Relaxed structures: Im-3m Cr(111) on P21/m V2O5(001)

3 cells of Cr(111) on 2 of V2O5(001), with [11-2] along [010]; the film is strained by −0.2% and −1.8% in the plane and +1.1% along its normal. The learned potential PET-MAD placed the film on the substrate, for up to three pairs of terminations. DFT then relaxed up to 6 Å on each side of the interface, with the rest of the substrate held and the rest of the film rigid, and the same atoms of each slab alone.

The strained slab of Im-3m Cr(111) alone (Cr42), relaxed in r2SCAN+rVV10:
42
Lattice="-7.0981 0 0 -3.549 -6.2482 0 0 0 25.6" pbc="T T F"
Cr -7.983 -5.788 7.238
Cr -4.434 -3.705 7.238
Cr -7.983 -1.622 7.238
Cr -5.615 -5.787 8.175
Cr -9.164 -3.705 8.175
Cr -5.615 -1.622 8.175
Cr -10.349 -5.787 8.876
Cr -6.8 -3.704 8.876
Cr -3.251 -1.622 8.876
Cr -7.985 -5.787 9.821
Cr -4.436 -3.705 9.821
Cr -7.985 -1.622 9.821
Cr -5.618 -5.788 10.667
Cr -9.167 -3.705 10.667
Cr -5.618 -1.622 10.667
Cr -10.352 -5.788 11.515
Cr -6.804 -3.705 11.515
Cr -3.255 -1.622 11.515
Cr -7.987 -5.788 12.38
Cr -4.438 -3.705 12.38
Cr -7.987 -1.622 12.38
Cr -5.622 -5.788 13.231
Cr -9.171 -3.705 13.231
Cr -5.622 -1.622 13.231
Cr -10.354 -5.788 14.092
Cr -6.805 -3.705 14.092
Cr -3.256 -1.622 14.092
Cr -7.988 -5.788 14.953
Cr -4.439 -3.705 14.953
Cr -7.988 -1.622 14.953
Cr -5.622 -5.788 15.814
Cr -9.171 -3.705 15.814
Cr -5.622 -1.622 15.814
Cr -10.354 -5.788 16.675
Cr -6.805 -3.705 16.675
Cr -3.256 -1.622 16.675
Cr -7.988 -5.788 17.536
Cr -4.439 -3.705 17.536
Cr -7.988 -1.622 17.536
Cr -5.622 -5.788 18.397
Cr -9.171 -3.705 18.397
Cr -5.622 -1.622 18.397
